Relaxed structures: P6/mmm AlB2(0001) on Fd-3m La2Zr2O7(110)

11 cells of AlB2(0001) on 1 of La2Zr2O7(110), with [5-4-10] along [1-10]; the film is strained by +1.5% and −4.8% in the plane and +0.5% along its normal. The learned potential PET-MAD placed the film on the substrate, for up to three pairs of terminations. DFT then relaxed up to 6 Å on each side of the interface, with the rest of the substrate held and the rest of the film rigid, and the same atoms of each slab alone.

The interface (44 Al, 88 B, 20 La, 70 O and 20 Zr atoms), relaxed in r2SCAN+rVV10:
242
Lattice="7.6252 0 0 0 10.7837 0 0 0 48" pbc="T T F"
O 1.7 8.136 7.178
O 5.925 8.134 7.184
La 3.809 9.623 7.407
Zr 0 9.255 7.504
O 1.493 0.008 7.731
O 6.132 0.007 7.73
O 3.814 0.68 9.052
La 1.927 6.744 9.184
La 5.697 6.744 9.179
O 3.81 8.34 9.218
Zr 1.81 1.202 9.347
Zr 5.815 1.199 9.347
O 0 2.134 9.273
O 3.813 5.228 9.262
O 0 5.549 9.331
O 0.003 8.571 9.337
O 2.254 2.711 10.724
O 5.368 2.712 10.72
O 1.597 10.747 10.87
O 6.027 10.748 10.871
Zr 3.811 4.118 11.03
La 7.624 4.053 11.024
La 3.812 9.314 11.26
Zr 0 9.361 11.25
O 2.242 5.39 11.534
O 5.381 5.387 11.539
O 1.597 8.108 11.512
O 6.028 8.105 11.507
O 3.813 0 13.069
La 1.906 1.348 13.069
La 5.719 1.348 13.069
O 0 2.696 13.069
O 3.813 3.158 13.069
O 0 5.854 13.069
Zr 1.906 6.74 13.069
Zr 5.719 6.74 13.069
O 3.813 7.626 13.069
O 0 10.322 13.069
O 2.233 5.392 14.649
O 5.392 5.392 14.649
O 1.579 8.088 14.649
O 6.046 8.088 14.649
La 0 4.044 14.976
Zr 3.813 4.044 14.976
Zr 0 9.436 14.976
La 3.813 9.436 14.976
O 1.579 0 15.302
O 6.046 0 15.302
O 2.233 2.696 15.302
O 5.392 2.696 15.302
O 3.813 0.462 16.882
Zr 1.906 1.348 16.882
Zr 5.719 1.348 16.882
O 0 2.234 16.882
O 3.813 4.93 16.882
O 0 5.392 16.882
La 1.906 6.74 16.882
La 5.719 6.74 16.882
O 3.813 8.088 16.882
O 0 8.55 16.882
O 1.579 0 18.462
O 6.046 0 18.462
O 2.233 2.696 18.462
O 5.392 2.696 18.462
La 0 4.044 18.788
Zr 3.813 4.044 18.788
Zr 0 9.436 18.788
La 3.813 9.436 18.788
O 2.233 5.392 19.115
O 5.392 5.392 19.115
O 1.579 8.088 19.115
O 6.046 8.088 19.115
O 3.813 0 20.695
La 1.906 1.348 20.695
La 5.719 1.348 20.695
O 0 2.696 20.695
O 3.813 3.158 20.695
O 0 5.854 20.695
Zr 1.906 6.74 20.695
Zr 5.719 6.74 20.695
O 3.813 7.626 20.695
O 0 10.322 20.695
O 2.245 5.374 22.218
O 5.376 5.389 22.228
O 1.571 8.1 22.263
O 6.042 8.105 22.264
La 3.816 9.303 22.522
Zr 7.616 9.387 22.58
Zr 3.817 4.093 22.713
La 7.619 4.056 22.705
O 1.648 10.757 22.925
O 5.978 10.769 22.924
O 2.229 2.696 23.002
O 5.425 2.718 22.992
Zr 1.84 1.248 24.437
Zr 5.811 1.274 24.434
O 7.599 5.533 24.399
La 1.93 6.71 24.448
O 3.812 5.188 24.46
La 5.675 6.719 24.536
O 7.588 8.597 24.481
O 0.02 2.133 24.589
O 3.802 8.364 24.596
O 3.828 1.005 24.932
O 1.573 10.558 25.893
O 6.126 10.652 25.907
Zr 0.016 9.326 26.361
La 3.896 9.78 26.482
O 1.455 7.677 26.552
O 5.888 8.003 26.636
Al 1.449 6.96 28.163
Al 5.859 7.65 28.373
Al 1.249 1.23 28.985
Al 3.833 2.034 29.03
Al 6.537 2.664 28.981
Al 1.719 4.045 29.041
Al 6.983 5.373 29.077
Al 4.187 5.2 29.435
Al 5.51 10.183 29.548
Al 3.44 8.096 29.578
Al 0.623 9.149 29.554
B 0.444 2.879 31.043
B 4.356 0.608 31.081
B 5.99 0.938 31.117
B 1.583 1.581 31.142
B 3.216 1.9 31.131
B 3.67 3.531 31.054
B 5.29 3.874 31.09
B 0.883 4.531 31.065
B 2.514 4.852 31.077
B 5.735 5.512 31.102
B 2.962 6.486 31.114
B 4.592 6.818 31.115
B 0.185 7.477 31.112
B 1.805 7.784 31.117
B 5.057 8.449 31.134
B 6.673 8.771 31.122
B 2.279 9.423 31.115
B 3.903 9.749 31.107
B 7.125 10.422 31.133
B 1.134 10.736 31.056
B 6.44 2.572 31.15
B 7.359 5.847 31.155
Al 2.735 0.277 32.614
Al 7.596 1.27 32.627
Al 4.828 2.232 32.627
Al 2.059 3.214 32.604
Al 6.903 4.191 32.616
Al 1.353 6.141 32.621
Al 6.219 7.134 32.635
Al 4.122 5.165 32.659
Al 3.435 8.12 32.686
Al 0.665 9.089 32.679
Al 5.515 10.085 32.683
B 4.35 0.603 34.309
B 5.985 0.924 34.306
B 1.578 1.583 34.309
B 3.212 1.904 34.306
B 6.43 2.563 34.309
B 0.44 2.885 34.306
B 3.657 3.544 34.309
B 5.292 3.865 34.306
B 0.884 4.524 34.309
B 2.519 4.845 34.306
B 5.737 5.504 34.309
B 7.372 5.825 34.306
B 2.964 6.485 34.309
B 4.599 6.806 34.306
B 0.191 7.465 34.309
B 1.826 7.786 34.306
B 5.044 8.445 34.309
B 6.678 8.767 34.306
B 2.271 9.426 34.309
B 3.905 9.747 34.306
B 7.123 10.406 34.309
B 1.133 10.727 34.306
Al 2.744 0.272 35.949
Al 7.596 1.252 35.949
Al 4.823 2.232 35.949
Al 2.05 3.213 35.949
Al 6.903 4.193 35.949
Al 4.13 5.173 35.949
Al 1.357 6.154 35.949
Al 6.21 7.134 35.949
Al 3.437 8.114 35.949
Al 0.664 9.095 35.949
Al 5.516 10.075 35.949
B 4.356 0.6 37.553
B 5.992 0.921 37.551
B 1.583 1.58 37.553
B 3.22 1.901 37.551
B 6.436 2.56 37.553
B 0.447 2.881 37.551
B 3.663 3.541 37.553
B 5.299 3.862 37.551
B 0.89 4.521 37.553
B 2.526 4.842 37.551
B 5.743 5.501 37.553
B 7.379 5.823 37.551
B 2.97 6.482 37.553
B 4.606 6.803 37.551
B 0.197 7.462 37.553
B 1.833 7.783 37.551
B 5.049 8.442 37.553
B 6.686 8.764 37.551
B 2.277 9.423 37.553
B 3.913 9.744 37.551
B 7.129 10.403 37.553
B 1.14 10.724 37.551
Al 2.747 0.269 39.289
Al 7.599 1.25 39.289
Al 4.827 2.23 39.289
Al 2.054 3.21 39.289
Al 6.906 4.191 39.289
Al 4.133 5.171 39.289
Al 1.361 6.151 39.289
Al 6.213 7.132 39.289
Al 3.44 8.112 39.289
Al 0.667 9.092 39.289
Al 5.52 10.073 39.289
B 4.361 0.599 40.806
B 5.99 0.921 40.808
B 1.588 1.579 40.806
B 3.217 1.901 40.808
B 6.44 2.56 40.806
B 0.445 2.881 40.808
B 3.668 3.54 40.806
B 5.297 3.862 40.808
B 0.895 4.52 40.806
B 2.524 4.842 40.808
B 5.747 5.501 40.806
B 7.377 5.822 40.808
B 2.974 6.481 40.806
B 4.604 6.803 40.808
B 0.202 7.461 40.806
B 1.831 7.783 40.808
B 5.054 8.442 40.806
B 6.683 8.763 40.808
B 2.281 9.422 40.806
B 3.911 9.744 40.808
B 7.134 10.402 40.806
B 1.138 10.724 40.808

The strained slab of P6/mmm AlB2(0001) alone (44 Al and 88 B atoms), relaxed in r2SCAN+rVV10:
132
Lattice="7.6252 0 0 0 10.7837 0 0 0 25.6" pbc="T T F"
Al 1.11 1.735 6.893
Al 6.459 5.813 6.875
Al 1.089 7.217 6.924
Al 6.207 8.518 6.933
Al 5.993 0.457 7.04
Al 3.729 2.166 7.026
Al 6.404 3.15 6.983
Al 1.284 4.463 6.976
Al 0.953 9.908 7.056
Al 3.99 5.081 7.402
Al 3.514 8.122 7.427
B 4.37 0.562 8.967
B 0.447 2.833 8.991
B 3.666 3.489 9.043
B 5.296 3.814 9.04
B 2.504 4.803 9.043
B 5.737 5.459 9.019
B 7.368 5.778 9.006
B 4.591 6.758 9.05
B 0.201 7.416 9.026
B 1.826 7.732 9.044
B 5.067 8.394 9.015
B 2.287 9.382 9.008
B 3.909 9.71 9.021
B 7.136 10.365 9.023
B 5.997 0.88 9.142
B 1.584 1.54 9.084
B 3.213 1.856 9.101
B 6.447 2.523 9.095
B 0.888 4.474 9.107
B 2.973 6.438 9.056
B 6.685 8.719 9.085
B 1.135 10.686 9.075
Al 2.761 0.208 10.534
Al 6.215 7.086 10.547
Al 5.516 10.022 10.548
Al 7.614 1.204 10.569
Al 4.828 2.186 10.564
Al 2.052 3.169 10.559
Al 6.903 4.163 10.561
Al 4.134 5.141 10.596
Al 1.353 6.105 10.562
Al 3.439 8.081 10.591
Al 0.675 9.038 10.554
B 4.355 0.563 12.238
B 5.989 0.884 12.235
B 1.582 1.543 12.238
B 3.216 1.864 12.235
B 6.434 2.523 12.238
B 0.444 2.845 12.235
B 3.661 3.504 12.238
B 5.296 3.825 12.235
B 0.889 4.484 12.238
B 2.523 4.805 12.235
B 5.741 5.465 12.238
B 7.376 5.786 12.235
B 2.968 6.445 12.238
B 4.603 6.766 12.235
B 0.195 7.425 12.238
B 1.83 7.746 12.235
B 5.048 8.406 12.238
B 6.683 8.727 12.235
B 2.275 9.386 12.238
B 3.91 9.707 12.235
B 7.127 10.366 12.238
B 1.137 10.687 12.235
Al 2.748 0.232 13.878
Al 7.6 1.212 13.878
Al 4.827 2.193 13.878
Al 2.055 3.173 13.878
Al 6.907 4.153 13.878
Al 4.134 5.133 13.878
Al 1.361 6.114 13.878
Al 6.214 7.094 13.878
Al 3.441 8.075 13.878
Al 0.668 9.055 13.878
Al 5.521 10.035 13.878
B 4.36 0.56 15.481
B 5.997 0.881 15.48
B 1.588 1.54 15.481
B 3.224 1.861 15.48
B 6.44 2.52 15.481
B 0.451 2.842 15.48
B 3.667 3.501 15.481
B 5.303 3.822 15.48
B 0.894 4.481 15.481
B 2.531 4.802 15.48
B 5.747 5.462 15.481
B 7.383 5.783 15.48
B 2.974 6.442 15.481
B 4.61 6.763 15.48
B 0.201 7.422 15.481
B 1.837 7.743 15.48
B 5.054 8.402 15.481
B 6.69 8.724 15.48
B 2.281 9.383 15.481
B 3.917 9.704 15.48
B 7.133 10.363 15.481
B 1.144 10.684 15.48
Al 2.751 0.23 17.218
Al 7.604 1.21 17.218
Al 4.831 2.19 17.218
Al 2.058 3.171 17.218
Al 6.91 4.151 17.218
Al 4.138 5.131 17.218
Al 1.365 6.112 17.218
Al 6.217 7.092 17.218
Al 3.445 8.072 17.218
Al 0.672 9.053 17.218
Al 5.524 10.033 17.218
B 4.365 0.559 18.735
B 5.994 0.881 18.737
B 1.592 1.54 18.735
B 3.222 1.861 18.737
B 6.445 2.52 18.735
B 0.449 2.842 18.737
B 3.672 3.5 18.735
B 5.301 3.822 18.737
B 0.899 4.481 18.735
B 2.528 4.802 18.737
B 5.751 5.461 18.735
B 7.381 5.783 18.737
B 2.979 6.441 18.735
B 4.608 6.763 18.737
B 0.206 7.422 18.735
B 1.835 7.743 18.737
B 5.058 8.402 18.735
B 6.688 8.723 18.737
B 2.285 9.382 18.735
B 3.915 9.704 18.737
B 7.138 10.363 18.735
B 1.142 10.684 18.737

The interface (44 Al, 88 B, 20 La, 70 O and 20 Zr atoms), relaxed in r2SCAN+rVV10:
242
Lattice="7.6252 0 0 0 10.7837 0 0 0 48" pbc="T T F"
O 1.7 8.136 7.424
O 5.925 8.134 7.43
Zr 0 9.255 7.75
La 3.809 9.623 7.653
O 1.493 0.008 7.977
O 6.132 0.007 7.976
O 3.814 0.68 9.298
La 1.927 6.744 9.43
La 5.697 6.744 9.425
O 0 2.134 9.518
O 3.813 5.228 9.508
O 3.81 8.34 9.464
Zr 1.81 1.202 9.593
Zr 5.815 1.199 9.592
O 0 5.549 9.576
O 0.003 8.571 9.583
O 2.254 2.711 10.97
O 5.368 2.712 10.965
O 1.597 10.747 11.116
O 6.027 10.748 11.117
Zr 3.811 4.118 11.276
La 7.624 4.053 11.27
La 3.812 9.314 11.505
Zr 0 9.361 11.496
O 2.242 5.39 11.78
O 5.381 5.387 11.785
O 1.597 8.108 11.758
O 6.028 8.105 11.753
O 3.813 0 13.315
La 1.906 1.348 13.315
La 5.719 1.348 13.315
O 0 2.696 13.315
O 3.813 3.158 13.315
O 0 5.854 13.315
Zr 1.906 6.74 13.315
Zr 5.719 6.74 13.315
O 3.813 7.626 13.315
O 0 10.322 13.315
O 2.233 5.392 14.895
O 5.392 5.392 14.895
O 1.579 8.088 14.895
O 6.046 8.088 14.895
La 0 4.044 15.222
Zr 3.813 4.044 15.222
Zr 0 9.436 15.222
La 3.813 9.436 15.222
O 1.579 0 15.548
O 6.046 0 15.548
O 2.233 2.696 15.548
O 5.392 2.696 15.548
O 3.813 0.462 17.128
Zr 1.906 1.348 17.128
Zr 5.719 1.348 17.128
O 0 2.234 17.128
O 3.813 4.93 17.128
O 0 5.392 17.128
La 1.906 6.74 17.128
La 5.719 6.74 17.128
O 3.813 8.088 17.128
O 0 8.55 17.128
O 1.579 0 18.707
O 6.046 0 18.707
O 2.233 2.696 18.707
O 5.392 2.696 18.707
La 0 4.044 19.034
Zr 3.813 4.044 19.034
Zr 0 9.436 19.034
La 3.813 9.436 19.034
O 2.233 5.392 19.361
O 5.392 5.392 19.361
O 1.579 8.088 19.361
O 6.046 8.088 19.361
O 3.813 0 20.941
La 1.906 1.348 20.941
La 5.719 1.348 20.941
O 0 2.696 20.941
O 3.813 3.158 20.941
O 0 5.854 20.941
Zr 1.906 6.74 20.941
Zr 5.719 6.74 20.941
O 3.813 7.626 20.941
O 0 10.322 20.941
O 2.266 5.39 22.462
O 5.393 5.391 22.493
O 1.582 8.108 22.522
O 6.053 8.097 22.492
La 3.819 9.302 22.763
Zr 7.621 9.384 22.827
La 0.001 4.051 22.96
Zr 3.821 4.089 22.959
O 2.198 2.728 23.218
O 5.393 2.692 23.244
O 1.633 10.765 23.191
O 5.98 10.753 23.161
Zr 5.796 1.212 24.706
Zr 1.814 1.311 24.654
O 3.821 5.172 24.716
O 0.019 5.532 24.665
La 5.688 6.676 24.679
O 7.559 8.575 24.73
O 7.601 2.156 24.805
La 1.952 6.74 24.801
O 3.912 8.331 24.807
O 3.79 0.982 25.142
O 6.068 10.542 26.124
O 1.466 0.014 26.221
Zr 0.149 9.338 26.584
O 1.785 8.17 26.653
La 3.684 9.758 26.684
O 6.124 7.672 27.01
B 6.355 7.158 28.194
B 5.676 5.852 29.145
B 4.715 2.643 29.247
B 6.34 2.952 29.234
B 3.607 3.964 29.246
B 4.004 5.663 29.232
B 7.022 0.034 29.268
B 2.598 0.636 29.294
B 4.218 1.007 29.276
B 7.493 1.656 29.271
B 1.5 1.976 29.278
B 1.967 3.621 29.267
B 6.815 4.601 29.26
B 0.82 4.877 29.313
B 1.177 6.52 29.3
B 2.813 6.884 29.266
B 0.029 7.793 29.261
B 3.289 8.494 29.343
B 0.444 9.444 29.304
B 2.115 9.799 29.314
B 5.383 10.477 29.286
B 4.803 8.993 29.42
Al 5.191 4.265 30.745
Al 4.515 7.223 30.748
Al 0.98 0.363 30.787
Al 5.862 1.35 30.752
Al 3.101 2.32 30.752
Al 0.334 3.261 30.757
Al 2.429 5.22 30.785
Al 1.665 8.157 30.8
Al 6.498 9.168 30.814
Al 7.276 6.143 30.85
Al 3.709 10.234 30.87
B 7.014 0.017 32.504
B 2.608 0.678 32.525
B 4.242 1.002 32.51
B 7.465 1.65 32.504
B 1.47 1.98 32.505
B 4.693 2.636 32.492
B 6.324 2.954 32.498
B 1.921 3.614 32.509
B 3.552 3.939 32.505
B 6.773 4.589 32.501
B 0.78 4.916 32.518
B 4.003 5.575 32.49
B 5.628 5.897 32.495
B 1.23 6.555 32.509
B 2.861 6.883 32.504
B 6.077 7.535 32.492
B 0.084 7.861 32.515
B 3.304 8.517 32.516
B 4.931 8.845 32.535
B 0.531 9.493 32.5
B 2.158 9.822 32.522
B 5.383 10.477 32.515
Al 1.003 0.344 34.104
Al 5.855 1.324 34.104
Al 3.082 2.304 34.104
Al 0.31 3.285 34.104
Al 5.162 4.265 34.104
Al 2.389 5.245 34.104
Al 7.242 6.226 34.104
Al 4.469 7.206 34.104
Al 1.696 8.187 34.104
Al 6.548 9.167 34.104
Al 3.776 10.147 34.104
B 7.017 0.016 35.744
B 2.61 0.675 35.746
B 4.244 0.996 35.744
B 7.462 1.655 35.746
B 1.471 1.976 35.744
B 4.689 2.635 35.746
B 6.324 2.957 35.744
B 1.916 3.616 35.746
B 3.551 3.937 35.744
B 6.769 4.596 35.746
B 0.778 4.917 35.744
B 3.996 5.576 35.746
B 5.631 5.898 35.744
B 1.223 6.557 35.746
B 2.858 6.878 35.744
B 6.076 7.537 35.746
B 0.085 7.858 35.744
B 3.303 8.518 35.746
B 4.938 8.839 35.744
B 0.53 9.498 35.746
B 2.165 9.819 35.744
B 5.382 10.478 35.746
Al 0.999 0.347 37.374
Al 5.851 1.327 37.374
Al 3.079 2.308 37.374
Al 0.306 3.288 37.374
Al 5.158 4.268 37.374
Al 2.385 5.248 37.374
Al 7.238 6.229 37.374
Al 4.465 7.209 37.374
Al 1.692 8.19 37.374
Al 6.545 9.17 37.374
Al 3.772 10.15 37.374
B 7.019 0.015 38.97
B 2.613 0.673 38.971
B 4.246 0.996 38.97
B 7.465 1.653 38.971
B 1.473 1.976 38.97
B 4.692 2.634 38.971
B 6.326 2.957 38.97
B 1.92 3.614 38.971
B 3.553 3.937 38.97
B 6.772 4.594 38.971
B 0.78 4.917 38.97
B 3.999 5.575 38.971
B 5.632 5.898 38.97
B 1.226 6.555 38.971
B 2.86 6.878 38.97
B 6.079 7.535 38.971
B 0.087 7.858 38.97
B 3.306 8.516 38.971
B 4.939 8.839 38.97
B 0.533 9.496 38.971
B 2.166 9.819 38.97
B 5.386 10.476 38.971
Al 1.001 0.349 40.768
Al 5.853 1.33 40.768
Al 3.081 2.31 40.768
Al 0.308 3.29 40.768
Al 5.16 4.271 40.768
Al 2.387 5.251 40.768
Al 7.24 6.231 40.768
Al 4.467 7.212 40.768
Al 1.694 8.192 40.768
Al 6.547 9.172 40.768
Al 3.774 10.153 40.768

The strained slab of P6/mmm AlB2(0001) alone (44 Al and 88 B atoms), relaxed in r2SCAN+rVV10:
132
Lattice="7.6252 0 0 0 10.7837 0 0 0 25.6" pbc="T T F"
B 2.594 0.635 7.067
B 4.258 0.939 7.066
B 7.446 1.616 7.067
B 1.485 1.919 7.066
B 4.673 2.596 7.067
B 6.338 2.9 7.066
B 1.9 3.576 7.067
B 3.565 3.88 7.066
B 6.753 4.557 7.067
B 0.792 4.861 7.066
B 3.98 5.537 7.067
B 5.645 5.841 7.066
B 1.207 6.517 7.067
B 2.872 6.821 7.066
B 6.059 7.498 7.067
B 0.099 7.802 7.066
B 3.287 8.478 7.067
B 4.951 8.782 7.066
B 0.514 9.458 7.067
B 2.178 9.762 7.066
B 5.366 10.439 7.067
B 7.031 10.743 7.066
Al 0.999 0.297 8.552
Al 5.852 1.278 8.552
Al 3.079 2.258 8.552
Al 0.306 3.238 8.552
Al 5.158 4.219 8.552
Al 2.386 5.199 8.552
Al 7.238 6.179 8.552
Al 4.465 7.16 8.552
Al 1.692 8.14 8.552
Al 6.545 9.12 8.552
Al 3.772 10.101 8.552
B 2.609 0.629 10.307
B 4.239 0.952 10.306
B 7.461 1.609 10.307
B 1.466 1.933 10.306
B 4.688 2.59 10.307
B 6.318 2.913 10.306
B 1.916 3.57 10.307
B 3.545 3.893 10.306
B 6.768 4.55 10.307
B 0.772 4.874 10.306
B 3.995 5.53 10.307
B 5.625 5.854 10.306
B 1.222 6.511 10.307
B 2.852 6.834 10.306
B 6.075 7.491 10.307
B 0.08 7.815 10.306
B 3.302 8.472 10.307
B 4.932 8.795 10.306
B 0.529 9.452 10.307
B 2.159 9.775 10.306
B 5.382 10.432 10.307
B 7.011 10.756 10.306
Al 0.996 0.302 11.898
Al 5.849 1.282 11.898
Al 3.076 2.262 11.898
Al 0.303 3.243 11.898
Al 5.156 4.223 11.898
Al 2.383 5.203 11.898
Al 7.235 6.184 11.898
Al 4.462 7.164 11.898
Al 1.69 8.144 11.898
Al 6.542 9.125 11.898
Al 3.769 10.105 11.898
B 2.603 0.633 13.54
B 4.238 0.954 13.537
B 7.456 1.613 13.54
B 1.465 1.934 13.537
B 4.683 2.593 13.54
B 6.317 2.915 13.537
B 1.91 3.574 13.54
B 3.545 3.895 13.537
B 6.762 4.554 13.54
B 0.772 4.875 13.537
B 3.99 5.534 13.54
B 5.624 5.856 13.537
B 1.217 6.515 13.54
B 2.851 6.836 13.537
B 6.069 7.495 13.54
B 0.079 7.816 13.537
B 3.296 8.475 13.54
B 4.931 8.797 13.537
B 0.524 9.456 13.54
B 2.158 9.777 13.537
B 5.376 10.436 13.54
B 7.011 10.757 13.537
Al 0.993 0.305 15.168
Al 5.845 1.285 15.168
Al 3.072 2.265 15.168
Al 0.299 3.246 15.168
Al 5.152 4.226 15.168
Al 2.379 5.206 15.168
Al 7.231 6.187 15.168
Al 4.459 7.167 15.168
Al 1.686 8.147 15.168
Al 6.538 9.128 15.168
Al 3.765 10.108 15.168
B 2.606 0.631 16.764
B 4.24 0.954 16.764
B 7.459 1.611 16.764
B 1.467 1.934 16.764
B 4.686 2.591 16.764
B 6.319 2.914 16.764
B 1.913 3.572 16.764
B 3.546 3.895 16.764
B 6.766 4.552 16.764
B 0.774 4.875 16.764
B 3.993 5.533 16.764
B 5.626 5.855 16.764
B 1.22 6.513 16.764
B 2.853 6.836 16.764
B 6.072 7.493 16.764
B 0.08 7.816 16.764
B 3.3 8.474 16.764
B 4.933 8.796 16.764
B 0.527 9.454 16.764
B 2.16 9.777 16.764
B 5.379 10.434 16.764
B 7.012 10.757 16.764
Al 0.995 0.307 18.561
Al 5.847 1.288 18.561
Al 3.074 2.268 18.561
Al 0.301 3.248 18.561
Al 5.154 4.229 18.561
Al 2.381 5.209 18.561
Al 7.233 6.189 18.561
Al 4.461 7.17 18.561
Al 1.688 8.15 18.561
Al 6.54 9.13 18.561
Al 3.767 10.111 18.561
